Relaxed structures from a DFT study of B on C's site at the intrinsic stacking fault on (111) in SiC (F-43m)

They can include metastable forms and reference structures, such as a clean host or a free molecule. Learned potentials proposed many of the starting structures, and made any amorphous part.

A guest at one site (BC131Si132, charge -1), relaxed in r2SCAN:
264
Lattice="9.2414 -5.3355 0 0 10.671 0 0 0 27.6838" pbc="T T T"
C 4.621 -2.668 1.878
C 7.702 -2.668 1.878
C 0.001 0 1.877
C 3.081 0 1.877
C 6.162 0 1.878
C 1.541 2.667 1.877
C 4.622 2.668 1.878
C 7.702 2.667 1.878
C 0.001 5.335 1.878
C 3.081 5.335 1.878
C 6.162 5.335 1.878
C 1.541 8.003 1.878
Si 6.162 -3.557 2.507
Si 1.541 -0.89 2.507
Si 4.621 -0.889 2.506
Si 7.702 -0.889 2.507
Si 0.001 1.778 2.507
Si 3.081 1.778 2.507
Si 6.162 1.778 2.507
Si 1.541 4.446 2.506
Si 4.622 4.446 2.507
Si 7.702 4.446 2.506
Si 0.001 7.113 2.507
Si 3.081 7.113 2.507
C 6.161 -3.557 4.391
C 1.541 -0.89 4.391
C 4.621 -0.889 4.39
C 7.702 -0.889 4.391
C 0.001 1.778 4.391
C 3.082 1.778 4.391
C 6.162 1.778 4.391
C 1.541 4.445 4.39
C 4.622 4.446 4.391
C 7.703 4.446 4.39
C 0.001 7.113 4.391
C 3.081 7.113 4.391
Si 7.702 -4.446 5.022
Si 3.081 -1.779 5.022
Si 6.161 -1.778 5.022
Si 1.541 0.889 5.022
Si 4.622 0.889 5.022
Si 7.702 0.889 5.023
Si 0.001 3.557 5.022
Si 3.082 3.557 5.022
Si 6.163 3.557 5.022
Si 1.541 6.223 5.022
Si 4.622 6.224 5.023
Si 0.001 8.892 5.022
C 7.702 -4.446 6.903
C 3.081 -1.78 6.903
C 6.159 -1.777 6.903
C 1.541 0.889 6.903
C 4.622 0.89 6.903
C 7.702 0.889 6.907
C 0 3.557 6.903
C 3.082 3.557 6.903
C 6.164 3.558 6.903
C 1.541 6.221 6.903
C 4.622 6.224 6.907
C 0.001 8.892 6.903
Si 4.62 -2.667 7.539
Si 7.699 -2.666 7.535
Si 0.001 -0.001 7.537
Si 3.082 -0.001 7.537
Si 6.161 0 7.539
Si 1.541 2.668 7.537
Si 4.625 2.669 7.534
Si 7.703 2.668 7.539
Si 0.001 5.334 7.539
Si 3.081 5.334 7.539
Si 6.163 5.336 7.539
Si 1.541 7.999 7.534
C 4.62 -2.667 9.421
C 7.696 -2.665 9.411
C 0.001 -0.001 9.415
C 3.082 -0.001 9.415
C 6.16 0.001 9.421
C 1.541 2.668 9.415
C 4.628 2.671 9.411
C 7.704 2.668 9.421
C 0.001 5.333 9.421
C 3.082 5.333 9.421
C 6.164 5.336 9.421
C 1.541 7.996 9.411
Si 9.236 -3.554 10.045
Si 3.088 1.782 10.045
Si 1.541 9.774 10.045
Si 6.161 -3.555 10.054
Si 4.618 -0.888 10.056
Si 7.7 -0.89 10.054
Si 6.163 1.78 10.054
Si 1.541 4.442 10.056
Si 4.624 4.445 10.054
Si 7.705 4.448 10.056
Si 0.003 7.112 10.054
Si 3.08 7.112 10.054
C 6.159 -3.555 11.935
C 9.229 -3.55 11.907
C 4.618 -0.888 11.939
C 7.699 -0.889 11.935
C 3.095 1.786 11.907
C 6.164 1.781 11.935
C 1.541 4.442 11.938
C 4.625 4.447 11.935
C 7.706 4.448 11.938
C 0.002 7.11 11.935
C 3.08 7.11 11.935
C 1.541 9.766 11.907
Si 7.706 -4.44 12.575
Si 6.158 -1.777 12.574
Si 9.239 -1.786 12.575
Si 1.541 0.889 12.55
Si 4.618 0.895 12.575
Si 7.702 0.889 12.573
Si 3.085 3.55 12.575
Si 6.166 3.559 12.574
Si 1.541 6.22 12.574
Si 4.622 6.224 12.573
Si 0.009 8.892 12.575
Si 3.074 8.892 12.575
C 6.157 -1.776 14.466
C 9.223 -1.756 14.465
B 1.541 0.889 14.469
C 4.651 0.895 14.465
C 7.702 0.889 14.463
C 9.232 3.528 14.465
C 3.101 3.58 14.465
C 6.166 3.559 14.466
C 1.541 6.219 14.466
C 4.622 6.224 14.463
C 7.672 6.23 14.465
C 3.091 8.864 14.465
Si 9.225 -3.547 15.104
Si 4.613 -0.885 15.089
Si 7.696 -0.882 15.091
Si 3.099 1.788 15.104
Si 6.171 1.78 15.091
Si 9.239 1.769 15.091
Si 1.541 4.436 15.089
Si 4.628 4.453 15.091
Si 7.711 4.451 15.089
Si 3.085 7.105 15.091
Si 6.152 7.115 15.091
Si 1.541 9.762 15.104
C 6.157 -3.555 16.991
C 9.224 -3.547 17.014
C 4.618 -0.887 16.991
C 7.698 -0.887 16.991
C 3.099 1.789 17.014
C 6.167 1.78 16.991
C 1.541 4.441 16.991
C 4.626 4.449 16.991
C 7.706 4.448 16.991
C 0 7.108 16.991
C 3.082 7.108 16.991
C 1.541 9.761 17.014
Si 7.7 -4.442 17.616
Si 6.158 -1.777 17.609
Si 9.237 -1.779 17.616
Si 1.541 0.889 17.592
Si 4.624 0.893 17.616
Si 7.702 0.889 17.612
Si 3.086 3.556 17.616
Si 6.166 3.559 17.609
Si 1.541 6.22 17.609
Si 4.622 6.224 17.612
Si 0.004 8.888 17.616
Si 3.079 8.888 17.616
C 3.085 -1.781 19.51
C 6.162 -1.779 19.505
C 1.541 0.889 19.5
C 4.626 0.887 19.51
C 7.702 0.889 19.507
C 0.001 3.561 19.51
C 3.082 3.561 19.51
C 6.162 3.557 19.505
C 9.239 3.554 19.51
C 1.541 6.225 19.505
C 4.622 6.224 19.507
C 7.698 6.223 19.51
Si 4.623 -2.668 20.129
Si 7.702 -2.668 20.127
Si 0.002 0 20.125
Si 3.08 0 20.125
Si 6.163 -0.001 20.129
Si 1.541 2.666 20.125
Si 4.621 2.667 20.127
Si 7.701 2.667 20.129
Si 0.001 5.336 20.129
Si 3.081 5.336 20.129
Si 6.161 5.334 20.129
Si 1.541 8.003 20.127
C 4.623 -2.669 22.022
C 7.702 -2.668 22.021
C 0.001 0 22.02
C 3.082 0 22.02
C 6.163 -0.001 22.022
C 1.541 2.667 22.02
C 4.622 2.667 22.021
C 7.701 2.667 22.022
C 0.001 5.336 22.022
C 3.081 5.336 22.022
C 6.161 5.334 22.022
C 1.541 8.003 22.021
Si 6.162 -3.558 22.644
Si 1.541 -0.889 22.642
Si 4.622 -0.89 22.643
Si 7.703 -0.89 22.644
Si 0.001 1.778 22.642
Si 3.081 1.778 22.642
Si 6.161 1.778 22.644
Si 1.541 4.446 22.643
Si 4.621 4.446 22.644
Si 7.702 4.446 22.643
Si 0.001 7.114 22.644
Si 3.082 7.114 22.644
C 6.162 -3.558 24.535
C 1.541 -0.89 24.534
C 4.622 -0.89 24.535
C 7.702 -0.89 24.535
C 0.001 1.778 24.534
C 3.081 1.778 24.534
C 6.162 1.778 24.535
C 1.541 4.446 24.535
C 4.621 4.446 24.535
C 7.702 4.446 24.535
C 0.001 7.114 24.535
C 3.081 7.114 24.535
Si 7.702 -4.447 25.159
Si 3.081 -1.779 25.159
Si 6.162 -1.779 25.159
Si 1.541 0.889 25.159
Si 4.621 0.889 25.159
Si 7.702 0.889 25.16
Si 0.001 3.556 25.159
Si 3.081 3.556 25.159
Si 6.162 3.557 25.159
Si 1.541 6.224 25.159
Si 4.622 6.224 25.16
Si 0.001 8.892 25.159
C 7.702 -4.447 27.048
C 3.081 -1.779 27.048
C 6.162 -1.779 27.048
C 1.541 0.889 27.048
C 4.622 0.889 27.048
C 7.702 0.889 27.048
C 0.001 3.557 27.048
C 3.081 3.557 27.048
C 6.162 3.557 27.048
C 1.541 6.224 27.048
C 4.622 6.224 27.048
C 0.001 8.892 27.048
Si 4.622 -2.668 27.675
Si 7.702 -2.668 27.675
Si 0.001 0 27.675
Si 3.081 0 27.675
Si 6.162 0 27.675
Si 1.541 2.667 27.675
Si 4.622 2.667 27.675
Si 7.702 2.667 27.675
Si 0.001 5.335 27.675
Si 3.081 5.335 27.675
Si 6.162 5.335 27.675
Si 1.541 8.003 27.675

A guest at one site (BC131Si132, charge -1), relaxed in r2SCAN:
264
Lattice="9.2414 -5.3355 0 0 10.671 0 0 0 27.6838" pbc="T T T"
C 4.621 -2.668 1.88
C 7.702 -2.668 1.88
C 0 -0.001 1.879
C 3.081 0 1.88
C 6.161 -0.001 1.879
C 1.541 2.667 1.88
C 4.621 2.667 1.88
C 7.702 2.667 1.88
C 0.001 5.335 1.88
C 3.081 5.335 1.879
C 6.161 5.335 1.88
C 1.541 8.003 1.88
Si 6.161 -3.558 2.506
Si 1.541 -0.89 2.506
Si 4.621 -0.89 2.506
Si 7.702 -0.89 2.506
Si 0 1.778 2.506
Si 3.081 1.778 2.507
Si 6.161 1.778 2.506
Si 1.541 4.446 2.506
Si 4.621 4.446 2.506
Si 7.702 4.446 2.506
Si 0 7.113 2.506
Si 3.081 7.113 2.506
C 6.161 -3.558 4.393
C 1.541 -0.89 4.392
C 4.621 -0.89 4.392
C 7.701 -0.89 4.392
C 0 1.778 4.392
C 3.081 1.778 4.393
C 6.161 1.778 4.392
C 1.541 4.446 4.392
C 4.621 4.446 4.392
C 7.702 4.446 4.392
C 0 7.113 4.393
C 3.081 7.113 4.392
Si 7.702 -4.447 5.021
Si 3.081 -1.779 5.021
Si 6.161 -1.779 5.021
Si 1.541 0.889 5.022
Si 4.621 0.889 5.022
Si 7.701 0.889 5.021
Si 0 3.556 5.021
Si 3.081 3.556 5.022
Si 6.161 3.556 5.021
Si 1.541 6.224 5.021
Si 4.621 6.224 5.021
Si 0.001 8.892 5.021
C 7.702 -4.447 6.905
C 3.081 -1.78 6.905
C 6.161 -1.779 6.905
C 1.541 0.889 6.905
C 4.621 0.889 6.905
C 7.701 0.889 6.905
C 0 3.557 6.905
C 3.081 3.556 6.905
C 6.162 3.557 6.905
C 1.54 6.224 6.905
C 4.621 6.224 6.905
C 0.001 8.892 6.905
Si 7.701 -2.668 7.536
Si 0 -0.001 7.537
Si 3.081 -0.001 7.536
Si 6.161 -0.001 7.537
Si 1.54 2.667 7.536
Si 4.621 2.667 7.536
Si 7.702 2.668 7.536
Si 0 5.335 7.536
Si 3.081 5.335 7.537
Si 6.162 5.335 7.536
Si 1.541 8.002 7.536
Si 4.621 8.002 7.536
C 7.7 -2.668 9.418
C 0.001 -0.001 9.419
C 3.081 -0.001 9.417
C 6.161 -0.001 9.419
C 9.24 0 9.418
C 1.54 2.667 9.417
C 4.622 2.667 9.417
C 7.703 2.668 9.418
C 3.081 5.335 9.419
C 6.163 5.335 9.418
C 1.541 8.001 9.418
C 4.621 8.001 9.418
Si 6.161 -3.558 10.052
Si 9.24 -3.556 10.05
Si 4.621 -0.892 10.05
Si 7.701 -0.89 10.053
Si 3.081 1.778 10.051
Si 6.163 1.779 10.05
Si 1.539 4.446 10.05
Si 4.623 4.446 10.05
Si 7.702 4.446 10.053
Si 0 7.113 10.052
Si 3.081 7.113 10.053
Si 1.541 9.779 10.05
C 6.161 -3.558 11.933
C 9.238 -3.556 11.927
C 4.621 -0.894 11.927
C 7.702 -0.89 11.934
C 3.081 1.778 11.927
C 6.165 1.779 11.927
C 1.537 4.448 11.927
C 4.625 4.447 11.927
C 7.702 4.445 11.934
C 0 7.113 11.933
C 3.081 7.113 11.934
C 1.541 9.777 11.927
Si 7.702 -4.447 12.573
Si 3.081 -1.778 12.573
Si 6.161 -1.78 12.573
Si 1.536 0.886 12.564
Si 4.626 0.885 12.564
Si 7.702 0.889 12.573
Si 0.002 3.555 12.573
Si 3.081 3.562 12.564
Si 6.16 3.555 12.573
Si 1.541 6.224 12.573
Si 4.621 6.224 12.573
Si 0.001 8.891 12.573
C 1.528 0.881 14.432
C 4.634 0.881 14.432
C 3.081 3.571 14.432
C 3.081 -1.776 14.461
C 6.164 -1.781 14.459
C 7.704 0.887 14.459
C 0.003 3.555 14.461
C 6.159 3.555 14.461
C 9.24 3.555 14.459
C 1.541 6.227 14.459
C 4.622 6.227 14.459
C 7.699 6.223 14.459
Si 6.162 -3.558 15.098
Si 1.538 -0.883 15.099
Si 4.624 -0.883 15.099
Si 7.704 -0.892 15.096
Si 0.005 1.772 15.099
Si 3.081 1.778 15.077
Si 6.157 1.771 15.099
Si 1.548 4.445 15.099
Si 4.614 4.445 15.098
Si 7.699 4.444 15.096
Si 0.001 7.113 15.098
Si 3.081 7.116 15.096
C 6.162 -3.558 16.989
C 9.213 -3.564 16.988
C 4.641 -0.912 16.988
C 7.706 -0.892 16.988
B 3.081 1.778 16.994
C 6.191 1.771 16.988
C 7.698 4.443 16.988
C 1.532 4.474 16.988
C 4.631 4.474 16.988
C 0.001 7.113 16.989
C 3.081 7.118 16.988
C 1.521 9.759 16.988
Si 3.081 -1.77 17.605
Si 6.168 -1.785 17.61
Si 1.525 0.879 17.625
Si 4.638 0.879 17.626
Si 7.71 0.886 17.61
Si 0.009 3.551 17.605
Si 3.081 3.575 17.626
Si 6.153 3.551 17.606
Si 9.235 3.55 17.61
Si 1.539 6.233 17.61
Si 4.623 6.233 17.61
Si 7.693 6.221 17.61
C 3.081 -1.776 19.501
C 6.167 -1.781 19.505
C 1.522 0.878 19.531
C 4.64 0.878 19.532
C 7.706 0.885 19.505
C 0.004 3.554 19.501
C 3.081 3.578 19.531
C 6.158 3.554 19.501
C 9.237 3.555 19.505
C 1.542 6.229 19.505
C 4.62 6.229 19.505
C 7.698 6.22 19.505
Si 4.622 -2.664 20.124
Si 7.705 -2.671 20.124
Si 3.081 0.005 20.126
Si 6.167 -0.004 20.137
Si 1.546 2.664 20.126
Si 4.616 2.664 20.126
Si 7.698 2.664 20.124
Si 0.004 5.333 20.124
Si 3.081 5.341 20.137
Si 6.158 5.333 20.124
Si 9.237 5.332 20.137
Si 1.54 8.007 20.124
C 4.622 -2.666 22.02
C 7.704 -2.67 22.02
C 3.081 -0.001 22.024
C 6.169 -0.005 22.03
C 1.54 2.667 22.024
C 4.622 2.667 22.024
C 7.7 2.666 22.02
C 0.003 5.334 22.02
C 3.081 5.343 22.03
C 6.159 5.334 22.02
C 9.235 5.331 22.03
C 1.541 8.005 22.02
Si 6.161 -3.558 22.64
Si 1.54 -0.889 22.644
Si 4.622 -0.889 22.644
Si 7.706 -0.892 22.646
Si 0.001 1.776 22.644
Si 3.081 1.778 22.643
Si 6.161 1.776 22.644
Si 1.543 4.446 22.644
Si 4.619 4.446 22.644
Si 7.698 4.443 22.646
Si 0.001 7.113 22.64
Si 3.081 7.118 22.646
C 6.161 -3.558 24.534
C 1.54 -0.89 24.537
C 4.622 -0.89 24.537
C 7.704 -0.891 24.538
C 0 1.777 24.537
C 3.081 1.778 24.537
C 6.162 1.777 24.537
C 1.541 4.446 24.537
C 4.621 4.446 24.537
C 7.699 4.444 24.538
C 0.001 7.113 24.534
C 3.081 7.116 24.538
Si 3.081 -1.778 25.161
Si 6.162 -1.779 25.159
Si 1.541 0.889 25.159
Si 4.621 0.889 25.159
Si 7.702 0.888 25.159
Si 0.002 3.556 25.161
Si 3.081 3.556 25.159
Si 6.16 3.556 25.161
Si 1.541 6.225 25.159
Si 4.621 6.225 25.159
Si 7.701 6.224 25.159
Si 0 8.892 25.159
C 7.701 -4.447 27.05
C 6.162 -1.779 27.05
C 7.702 0.888 27.05
C 1.541 6.225 27.05
C 4.621 6.225 27.05
C 0 8.892 27.05
C 3.081 -1.778 27.051
C 1.541 0.889 27.05
C 4.621 0.889 27.05
C 0.001 3.556 27.051
C 3.081 3.556 27.05
C 6.161 3.556 27.051
Si 4.621 -2.668 27.675
Si 7.702 -2.669 27.675
Si 0 -0.001 27.674
Si 3.081 0 27.675
Si 6.162 -0.001 27.674
Si 1.541 2.667 27.675
Si 4.621 2.667 27.675
Si 7.701 2.667 27.675
Si 0.001 5.335 27.675
Si 3.081 5.335 27.674
Si 6.161 5.335 27.675
Si 1.541 8.003 27.675

A guest at one site (BC131Si132, charge -1), relaxed in r2SCAN:
264
Lattice="9.2414 -5.3355 0 0 10.671 0 0 0 27.6838" pbc="T T T"
C 4.621 -2.668 1.876
C 7.701 -2.667 1.876
C 0.001 0 1.875
C 3.081 0 1.876
C 6.161 0 1.875
C 1.541 2.668 1.876
C 4.621 2.668 1.876
C 7.702 2.668 1.876
C 0 5.336 1.876
C 3.081 5.335 1.875
C 6.162 5.336 1.876
C 1.541 8.003 1.876
Si 6.161 -3.557 2.508
Si 1.541 -0.889 2.507
Si 4.621 -0.889 2.507
Si 7.7 -0.888 2.507
Si 0 1.779 2.507
Si 3.081 1.779 2.507
Si 6.162 1.779 2.507
Si 1.541 4.446 2.507
Si 4.621 4.446 2.507
Si 7.703 4.447 2.507
Si 0.001 7.114 2.508
Si 3.081 7.113 2.507
C 6.161 -3.557 4.392
C 1.541 -0.89 4.389
C 4.621 -0.89 4.389
C 7.699 -0.888 4.388
C 0 1.779 4.389
C 3.081 1.779 4.389
C 6.162 1.779 4.389
C 1.54 4.446 4.389
C 4.622 4.446 4.389
C 7.704 4.448 4.388
C 0.001 7.114 4.392
C 3.081 7.111 4.388
Si 7.703 -4.446 5.024
Si 6.16 -1.778 5.024
Si 9.239 -1.777 5.02
Si 1.541 0.889 5.023
Si 4.622 0.889 5.022
Si 7.701 0.89 5.024
Si 3.081 3.557 5.022
Si 6.164 3.559 5.02
Si 1.541 6.224 5.024
Si 4.621 6.224 5.024
Si 0.002 8.893 5.024
Si 3.081 8.889 5.02
C 7.703 -4.445 6.906
C 6.16 -1.778 6.906
C 9.236 -1.775 6.896
C 1.54 0.889 6.901
C 4.621 0.889 6.901
C 7.7 0.89 6.906
C 3.081 3.557 6.901
C 6.167 3.56 6.896
C 1.54 6.223 6.906
C 4.621 6.223 6.906
C 0.002 8.893 6.906
C 3.081 8.886 6.896
Si 7.701 -2.666 7.539
Si 0.003 0.001 7.542
Si 3.081 -0.007 7.532
Si 6.159 0.001 7.542
Si 9.24 -0.001 7.539
Si 1.534 2.671 7.532
Si 4.628 2.671 7.532
Si 7.702 2.67 7.539
Si 3.081 5.332 7.542
Si 6.163 5.335 7.539
Si 1.542 8.002 7.539
Si 4.62 8.002 7.539
C 7.699 -2.666 9.421
C 0.002 0.001 9.424
C 3.081 -0.016 9.395
C 6.159 0.001 9.424
C 9.239 0.001 9.421
C 1.526 2.676 9.395
C 4.635 2.676 9.395
C 7.704 2.669 9.421
C 3.081 5.333 9.424
C 6.164 5.336 9.421
C 1.541 8.001 9.421
C 4.621 8.001 9.421
Si 3.081 1.779 10.031
Si 6.161 -3.557 10.054
Si 1.546 -0.888 10.057
Si 4.616 -0.888 10.057
Si 7.7 -0.888 10.055
Si 0.004 1.782 10.057
Si 6.158 1.782 10.057
Si 1.539 4.441 10.057
Si 4.623 4.441 10.057
Si 7.703 4.447 10.055
Si 0 7.114 10.054
Si 3.081 7.112 10.055
C 6.161 -3.557 11.939
C 9.211 -3.559 11.942
C 4.638 -0.915 11.942
C 7.703 -0.891 11.941
B 3.08 1.778 11.941
C 6.191 1.776 11.941
C 7.699 4.445 11.941
C 1.527 4.473 11.942
C 4.634 4.473 11.942
C 0 7.114 11.939
C 3.08 7.116 11.941
C 1.523 9.756 11.942
Si 3.08 -1.773 12.568
Si 6.165 -1.786 12.568
Si 1.522 0.878 12.575
Si 4.639 0.878 12.575
Si 7.71 0.889 12.567
Si 9.237 3.549 12.568
Si 0.005 3.554 12.568
Si 3.081 3.578 12.575
Si 6.156 3.554 12.568
Si 1.536 6.232 12.567
Si 4.625 6.232 12.567
Si 7.692 6.224 12.568
C 3.08 -1.775 14.468
C 6.164 -1.782 14.467
C 1.522 0.879 14.488
C 4.638 0.879 14.488
C 7.705 0.887 14.467
C 0.003 3.555 14.468
C 3.08 3.577 14.488
C 6.158 3.555 14.468
C 9.237 3.554 14.467
C 1.54 6.229 14.467
C 4.621 6.229 14.467
C 7.697 6.223 14.467
Si 6.161 -3.557 15.093
Si 9.239 -3.561 15.097
Si 4.625 -0.889 15.097
Si 7.704 -0.891 15.091
Si 3.08 1.778 15.071
Si 6.163 1.774 15.097
Si 1.543 4.449 15.097
Si 4.618 4.45 15.097
Si 7.698 4.444 15.091
Si 0 7.114 15.093
Si 3.08 7.117 15.091
Si 1.536 9.782 15.097
C 6.161 -3.557 16.992
C 9.237 -3.555 16.996
C 4.62 -0.894 16.996
C 7.7 -0.889 16.991
C 3.08 1.778 16.985
C 6.164 1.78 16.996
C 1.536 4.448 16.996
C 4.624 4.448 16.996
C 7.702 4.447 16.991
C 0 7.114 16.992
C 3.08 7.113 16.991
C 1.54 9.777 16.996
Si 7.701 -4.446 17.613
Si 6.16 -1.779 17.613
Si 9.24 -1.778 17.614
Si 1.542 0.89 17.607
Si 4.619 0.89 17.607
Si 7.701 0.889 17.613
Si 3.08 3.555 17.607
Si 6.162 3.558 17.614
Si 1.54 6.224 17.613
Si 4.621 6.224 17.613
Si 0 8.892 17.613
Si 3.08 8.89 17.614
C 7.7 -4.447 19.505
C 3.08 -1.779 19.506
C 6.161 -1.779 19.505
C 1.54 0.889 19.503
C 4.621 0.889 19.502
C 7.702 0.889 19.505
C -0.001 3.557 19.506
C 3.08 3.557 19.502
C 6.161 3.557 19.506
C 1.54 6.225 19.505
C 4.621 6.225 19.505
C -0.001 8.892 19.505
Si 4.621 -2.668 20.128
Si 7.701 -2.668 20.128
Si 0 0 20.127
Si 3.08 0 20.126
Si 6.16 0 20.127
Si 1.541 2.667 20.126
Si 4.62 2.667 20.126
Si 7.701 2.667 20.128
Si 0 5.335 20.128
Si 3.08 5.335 20.127
Si 6.161 5.335 20.128
Si 1.54 8.003 20.128
C 4.621 -2.668 22.02
C 7.701 -2.668 22.02
C 0 0 22.019
C 3.081 0 22.018
C 6.161 0 22.019
C 1.54 2.668 22.018
C 4.621 2.668 22.018
C 7.701 2.668 22.02
C 0 5.336 22.02
C 3.081 5.335 22.019
C 6.161 5.336 22.02
C 1.54 8.003 22.02
Si 6.161 -3.557 22.644
Si 1.54 -0.889 22.643
Si 4.621 -0.889 22.643
Si 7.701 -0.889 22.644
Si 0 1.778 22.643
Si 3.081 1.778 22.643
Si 6.161 1.778 22.643
Si 1.54 4.446 22.643
Si 4.621 4.446 22.643
Si 7.701 4.446 22.644
Si 0 7.114 22.644
Si 3.081 7.114 22.644
C 6.161 -3.557 24.533
C 1.541 -0.889 24.533
C 4.621 -0.889 24.533
C 7.701 -0.889 24.533
C 0 1.779 24.533
C 3.081 1.779 24.532
C 6.161 1.779 24.533
C 1.54 4.446 24.533
C 4.621 4.446 24.533
C 7.702 4.446 24.533
C 0 7.114 24.533
C 3.081 7.114 24.533
Si 7.702 -4.446 25.16
Si 3.081 -1.779 25.159
Si 6.161 -1.778 25.16
Si 1.541 0.889 25.159
Si 4.621 0.889 25.159
Si 7.701 0.889 25.16
Si 0 3.557 25.159
Si 3.081 3.557 25.159
Si 6.161 3.557 25.159
Si 1.54 6.225 25.16
Si 4.621 6.225 25.16
Si 0 8.893 25.16
C 7.702 -4.446 27.046
C 3.081 -1.779 27.046
C 6.161 -1.778 27.046
C 1.541 0.889 27.046
C 4.621 0.889 27.046
C 7.701 0.889 27.046
C 0 3.557 27.046
C 3.081 3.557 27.046
C 6.161 3.557 27.046
C 1.541 6.225 27.046
C 4.621 6.225 27.046
C 0.001 8.893 27.046
Si 4.621 -2.668 27.675
Si 7.701 -2.668 27.675
Si 0.001 0 27.675
Si 3.081 0 27.675
Si 6.161 0 27.675
Si 1.541 2.668 27.675
Si 4.621 2.668 27.675
Si 7.702 2.668 27.675
Si 0 5.336 27.675
Si 3.081 5.335 27.675
Si 6.162 5.336 27.675
Si 1.541 8.003 27.675
